Relaxed surfaces of MnFeGa (P63/mmc)

Miller indices refer to the conventional cell with roughly a = 4.1 Å, c = 5.2 Å. A slab's termination, or an adsorbate's site, needn't be the most stable one. Unless it was free, the lattice is the bulk crystal's, which may come from another functional.

A (0001) slab (6 Fe, 6 Ga and 6 Mn atoms, net moment 35.9 μB), relaxed in r2SCAN with the first 6 atoms held:
18
Lattice="4.2182 0 0 -2.1091 3.6531 0 0 0 28.5475" pbc="T T F"
Mn 0 0 12.328
Ga 2.109 1.218 13.625
Fe 0 2.435 13.625
Mn 0 0 14.922
Fe 2.109 1.218 16.219
Ga 0 2.435 16.219
Mn 0 0 7.168
Ga 2.109 1.218 8.363
Fe 0 2.435 8.586
Mn 0 0 9.744
Fe 2.109 1.218 11.046
Ga 0 2.435 11.059
Mn 0 0 17.539
Ga 2.109 1.218 18.737
Fe 0 2.435 18.801
Mn 0 0 20.194
Fe 2.109 1.218 21.25
Ga 0 2.435 21.347

A (0001) slab (12 Fe, 12 Ga and 12 Mn atoms, net moment 72.2 μB), relaxed in r2SCAN with the first 14 atoms held:
36
Lattice="4.2182 0 0 0 7.3061 0 0 0 29.8445" pbc="T T F"
Mn 0 0 12.328
Mn 2.109 3.653 12.328
Ga 2.109 1.218 13.625
Fe 0 2.435 13.625
Ga 0 4.871 13.625
Fe 2.109 6.088 13.625
Mn 0 0 14.922
Mn 2.109 3.653 14.922
Fe 2.109 1.218 16.219
Ga 0 2.435 16.219
Fe 0 4.871 16.219
Ga 2.109 6.088 16.219
Mn 0 0 17.516
Mn 2.109 3.653 17.516
Mn 0 7.177 7.22
Ga 2.109 1.18 8.328
Ga 0 4.867 8.436
Fe 0 2.425 8.57
Fe 2.109 6.088 8.648
Mn 2.109 3.615 9.668
Mn 0 0.028 9.76
Fe 2.109 1.217 11.005
Fe 0 4.867 11.031
Ga 0 2.439 11.084
Ga 2.109 6.085 11.098
Ga 0 4.875 18.747
Ga 2.109 1.215 18.761
Fe 0 2.436 18.84
Fe 2.109 6.092 18.814
Mn 2.109 3.625 20.085
Mn 0 0.038 20.176
Fe 0 4.871 21.196
Fe 2.109 1.228 21.275
Ga 2.109 6.092 21.408
Ga 0 2.473 21.517
Mn 2.109 3.783 22.624

A (11-20) slab (10 Fe, 10 Ga and 10 Mn atoms, net moment 61 μB), relaxed in r2SCAN with the first 6 atoms held:
30
Lattice="5.1882 0 0 0 7.3061 0 0 0 22.7164" pbc="T T F"
Mn 0 0 11.358
Mn 2.594 0 11.358
Fe 1.297 2.435 11.358
Ga 3.891 2.435 11.358
Ga 1.297 4.871 11.358
Fe 3.891 4.871 11.358
Ga 3.891 2.345 7.005
Ga 1.297 4.961 7.005
Mn 0 0 7.238
Mn 2.594 0 7.238
Fe 1.297 2.5 7.179
Fe 3.891 4.806 7.179
Mn 0 3.653 9.205
Mn 2.594 3.653 9.205
Ga 1.297 1.23 9.271
Fe 3.891 1.22 9.258
Fe 1.297 6.087 9.258
Ga 3.891 6.076 9.271
Ga 1.297 1.23 13.445
Ga 3.891 6.076 13.445
Fe 3.891 1.22 13.458
Mn 0 3.653 13.511
Mn 2.594 3.653 13.511
Fe 1.297 6.087 13.458
Mn 0 0 15.478
Mn 2.594 0 15.478
Fe 1.297 2.5 15.537
Fe 3.891 4.806 15.537
Ga 3.891 2.345 15.711
Ga 1.297 4.961 15.711

A (10-12) slab (10 Fe, 10 Ga and 10 Mn atoms, net moment 62.4 μB), relaxed in r2SCAN with the first 10 atoms held:
30
Lattice="4.2182 0 0 0 8.9608 0 0 0 23.4453" pbc="T T F"
Ga 0 0.267 9.96
Fe 2.109 4.748 9.96
Ga 2.109 2.762 11.37
Fe 0 7.242 11.37
Mn 2.109 0.025 11.723
Mn 0 4.506 11.723
Fe 0 1.769 12.075
Ga 2.109 6.25 12.075
Fe 2.109 4.264 13.485
Ga 0 8.744 13.485
Fe 0 4.388 7.185
Ga 2.109 8.692 7.174
Mn 0 1.392 7.455
Mn 2.109 5.949 7.498
Ga 2.109 3.22 7.727
Fe 0 7.746 7.903
Fe 2.109 1.294 9.247
Ga 0 5.782 9.304
Mn 0 3.025 9.534
Mn 2.109 7.474 9.634
Mn 2.109 1.537 13.812
Mn 0 5.987 13.911
Ga 0 3.23 14.141
Fe 2.109 7.717 14.198
Fe 0 1.265 15.542
Ga 2.109 5.792 15.718
Mn 2.109 3.063 15.947
Mn 0 7.62 15.991
Ga 2.109 0.32 16.271
Fe 0 4.623 16.26

A (10-11) slab (8 Fe, 8 Ga and 8 Mn atoms, net moment 49.8 μB), relaxed in r2SCAN with the first 9 atoms held:
24
Lattice="4.2182 0 0 2.1091 6.3452 0 0 0 25.9788" pbc="T T F"
Ga 4.218 6.022 11.123
Mn 2.109 4.26 11.371
Ga 4.218 2.498 11.62
Fe 2.109 1.797 12.616
Mn 4.218 0.036 12.865
Fe 4.218 4.62 13.114
Ga 2.109 3.918 14.109
Mn 4.218 2.157 14.358
Ga 2.109 0.395 14.607
Ga 4.218 0.57 7.365
Fe 2.109 1.862 7.675
Mn 4.218 5.735 8.523
Ga 2.109 4.221 8.614
Fe 4.218 2.768 8.86
Fe 4.218 0.434 9.917
Mn 2.109 1.934 10.109
Fe 2.109 6.047 15.572
Mn 4.218 4.263 15.873
Fe 2.109 2.492 16.123
Mn 2.109 0.092 17.249
Ga 4.218 1.717 17.264
Ga 2.109 4.833 17.684
Fe 4.218 3.937 18.502
Mn 2.109 2.453 18.714

A (10-13) slab (14 Fe, 14 Ga and 14 Mn atoms, net moment 86 μB), relaxed in r2SCAN with the first 15 atoms held:
42
Lattice="4.2182 0 0 2.1091 12.1252 0 0 0 25.0913" pbc="T T F"
Ga 4.218 8.287 10.917
Mn 4.218 11.043 11.048
Ga 2.109 1.674 11.178
Fe 4.218 0.574 11.699
Mn 4.218 3.33 11.829
Fe 4.218 6.086 11.96
Ga 2.109 4.985 12.481
Mn 2.109 7.742 12.611
Ga 2.109 10.498 12.741
Fe 4.218 9.397 13.262
Mn 2.109 0.028 13.392
Fe 2.109 2.784 13.523
Ga 4.218 1.684 14.044
Mn 4.218 4.44 14.174
Ga 4.218 7.196 14.304
Mn 4.219 0.994 7.235
Fe 4.217 3.979 7.368
Ga 2.108 2.711 7.682
Mn 2.108 5.469 7.928
Ga 2.109 8.289 8.124
Fe 4.218 7.209 8.612
Mn 4.218 9.935 8.615
Fe 2.11 0.633 8.952
Ga 2.109 11.539 9.295
Mn 4.218 2.239 9.48
Ga 4.218 5.015 9.667
Fe 2.109 3.874 10.126
Mn 2.109 6.619 10.289
Fe 2.109 9.386 10.445
Fe 2.109 6.085 14.808
Mn 2.109 8.863 14.936
Fe 2.109 11.597 15.064
Ga 4.218 10.463 15.523
Mn 2.109 1.156 15.835
Ga 2.109 3.922 15.946
Fe 4.218 2.73 16.307
Mn 4.219 5.661 16.54
Fe 4.219 8.293 16.593
Ga 2.11 7.227 17.128
Mn 2.109 9.979 17.309
Ga 4.219 0.54 17.425
Fe 4.218 11.467 17.813

A (11-24) slab (20 Fe, 20 Ga and 20 Mn atoms, net moment 122.5 μB), relaxed in r2SCAN with the first 24 atoms held:
60
Lattice="7.3061 0 0 0 9.904 0 0 0 24.2236" pbc="T T F"
Mn 3.653 0.921 10.455
Ga 2.435 3.397 10.455
Fe 4.871 3.397 10.455
Mn 3.653 5.873 10.455
Fe 2.435 8.349 10.455
Ga 4.871 8.349 10.455
Fe 1.218 1.601 11.559
Ga 6.088 1.601 11.559
Mn 0 4.077 11.559
Ga 1.218 6.553 11.559
Fe 6.088 6.553 11.559
Mn 0 9.029 11.559
Mn 3.653 2.28 12.664
Fe 2.435 4.756 12.664
Ga 4.871 4.756 12.664
Mn 3.653 7.232 12.664
Ga 2.435 9.708 12.664
Fe 4.871 9.708 12.664
Mn 0 0.484 13.769
Ga 1.218 2.96 13.769
Fe 6.088 2.96 13.769
Mn 0 5.436 13.769
Fe 1.218 7.912 13.769
Ga 6.088 7.912 13.769
Mn 0.015 1.288 7.18
Ga 1.175 3.808 7.18
Fe 6.047 3.966 7.232
Mn 7.291 6.24 7.18
Ga 6.131 8.76 7.18
Fe 1.26 8.918 7.232
Ga 4.834 2.014 8.166
Mn 3.617 4.485 8.198
Ga 2.472 6.966 8.166
Mn 3.689 9.437 8.198
Fe 2.404 2.079 8.325
Fe 4.902 7.031 8.325
Ga 1.235 0.28 9.405
Fe 6.082 0.256 9.372
Mn 7.261 2.72 9.353
Fe 1.225 5.208 9.372
Ga 6.071 5.232 9.405
Mn 0.045 7.672 9.353
Ga 4.888 1.125 14.819
Ga 2.418 6.077 14.819
Fe 2.429 1.149 14.852
Mn 3.698 3.637 14.871
Fe 4.878 6.101 14.852
Mn 3.608 8.589 14.871
Fe 1.249 4.278 15.898
Fe 6.057 9.23 15.898
Mn 0.036 1.872 16.026
Mn 7.27 6.824 16.026
Ga 6.125 4.343 16.057
Ga 1.181 9.295 16.057
Mn 3.668 0.116 17.043
Fe 4.913 2.39 16.991
Ga 2.478 2.549 17.043
Mn 3.638 5.068 17.043
Fe 2.394 7.342 16.991
Ga 4.828 7.501 17.043

A (11-23) slab (32 Fe, 32 Ga and 32 Mn atoms, net moment 199.4 μB), relaxed in r2SCAN with the first 40 atoms held:
96
Lattice="8.9608 0 0 3.0039 13.3428 0 0 0 24.9784" pbc="T T F"
Ga 1.769 2.123 10.483
Fe 8.744 6.571 10.483
Ga 7.752 8.795 10.483
Fe 5.766 13.242 10.483
Mn 0.025 0.011 10.818
Mn 6.008 6.683 10.818
Fe 6.25 0.123 11.152
Ga 4.264 4.571 11.152
Fe 3.271 6.795 11.152
Ga 10.246 11.242 11.152
Mn 1.527 4.682 11.486
Mn 7.51 11.354 11.486
Fe 8.744 2.57 11.821
Ga 7.752 4.794 11.821
Fe 5.766 9.242 11.821
Ga 4.773 11.466 11.821
Mn 6.008 2.682 12.155
Mn 3.029 9.354 12.155
Ga 4.264 0.57 12.489
Fe 3.271 2.794 12.489
Ga 10.246 7.242 12.489
Fe 9.253 9.465 12.489
Mn 1.527 0.682 12.824
Mn 7.51 7.353 12.824
Ga 7.752 0.794 13.158
Fe 5.766 5.241 13.158
Ga 4.773 7.465 13.158
Fe 2.787 11.913 13.158
Mn 3.029 5.353 13.492
Mn 9.012 12.024 13.492
Ga 1.285 3.241 13.827
Fe 9.253 5.465 13.827
Ga 7.268 9.912 13.827
Fe 6.275 12.136 13.827
Mn 7.51 3.353 14.161
Mn 4.531 10.024 14.161
Fe 5.766 1.241 14.495
Ga 4.773 3.464 14.495
Fe 2.787 7.912 14.495
Ga 10.755 10.136 14.495
Ga 1.279 3.328 7.389
Fe 7.305 10.131 7.447
Mn 7.396 3.252 7.515
Mn 4.433 9.924 7.507
Fe 5.851 1.214 7.827
Ga 4.72 3.388 7.82
Ga 10.658 10.074 7.795
Fe 2.864 7.918 7.861
Mn 2.919 1.312 8.122
Mn 8.89 8.016 8.108
Ga 7.233 5.953 8.407
Ga 4.266 12.581 8.404
Fe 9.248 1.479 8.538
Fe 6.304 8.258 8.48
Mn 4.491 5.989 8.746
Mn 10.497 12.652 8.743
Ga 7.686 12.717 9.018
Ga 1.72 6.081 9.053
Fe 2.835 3.919 9.191
Fe 8.811 10.575 9.228
Mn 8.926 4.052 9.526
Mn 5.945 10.733 9.498
Fe 6.265 4.171 9.778
Fe 3.266 10.811 9.783
Ga 7.261 1.896 9.851
Ga 4.297 8.561 9.856
Mn 4.502 1.952 10.133
Mn 10.486 8.625 10.141
Mn 3.074 1.319 14.844
Mn 9.058 7.982 14.839
Ga 7.257 5.892 15.125
Ga 4.278 12.557 15.126
Fe 9.226 1.474 15.18
Fe 6.247 8.159 15.209
Mn 4.543 6.1 15.452
Mn 10.518 12.772 15.479
Fe 8.72 10.536 15.745
Fe 2.725 3.868 15.79
Ga 1.861 6.138 15.918
Ga 7.88 12.807 15.969
Mn 9.026 4.001 16.234
Mn 6.068 10.687 16.232
Fe 6.238 4.141 16.443
Fe 3.167 10.853 16.495
Ga 7.258 1.918 16.576
Ga 4.265 8.626 16.567
Mn 4.61 2.07 16.857
Mn 10.581 8.763 16.864
Fe 8.698 6.509 17.134
Fe 5.721 13.17 17.136
Ga 1.849 2.111 17.153
Ga 7.874 8.825 17.183
Mn 0.161 0.002 17.475
Mn 6.164 6.72 17.459
Fe 10.061 11.351 17.527
Ga 4.201 4.642 17.59

A (21-30) slab (16 Fe, 16 Ga and 16 Mn atoms, net moment 97.7 μB), relaxed in r2SCAN with the first 20 atoms held:
48
Lattice="5.1882 0 0 0 11.1603 0 0 0 24.8656" pbc="T T F"
Ga 1.297 5.58 10.362
Fe 3.891 5.58 10.362
Fe 1.297 3.189 10.822
Ga 3.891 3.189 10.822
Mn 0 0.797 11.282
Mn 2.594 0.797 11.282
Ga 1.297 9.566 11.742
Fe 3.891 9.566 11.742
Fe 1.297 7.174 12.203
Ga 3.891 7.174 12.203
Mn 0 4.783 12.663
Mn 2.594 4.783 12.663
Ga 1.297 2.391 13.123
Fe 3.891 2.391 13.123
Fe 1.297 0 13.583
Ga 3.891 0 13.583
Mn 0 8.769 14.044
Mn 2.594 8.769 14.044
Ga 1.297 6.377 14.504
Fe 3.891 6.377 14.504
Mn 2.624 11.071 7.306
Mn 5.158 11.071 7.306
Ga 1.297 8.799 7.493
Fe 3.891 8.721 7.663
Ga 3.891 6.262 7.924
Fe 1.297 6.429 8.073
Mn 2.597 4.023 8.589
Mn 5.186 4.023 8.589
Ga 1.297 1.699 8.76
Fe 3.891 1.606 8.952
Fe 1.297 10.412 9.465
Ga 3.891 10.369 9.509
Mn 0.001 7.96 9.86
Mn 2.593 7.96 9.86
Ga 3.891 3.979 14.934
Fe 1.297 3.978 14.969
Mn 0.005 1.617 15.426
Mn 2.589 1.617 15.426
Ga 1.297 10.389 15.913
Fe 3.891 10.292 15.975
Fe 1.297 7.993 16.303
Ga 3.891 7.907 16.497
Mn 2.596 5.598 16.703
Mn 5.187 5.598 16.703
Fe 3.891 3.228 17.243
Fe 1.297 1.028 17.54
Ga 1.297 3.442 17.462
Ga 3.891 0.87 17.687
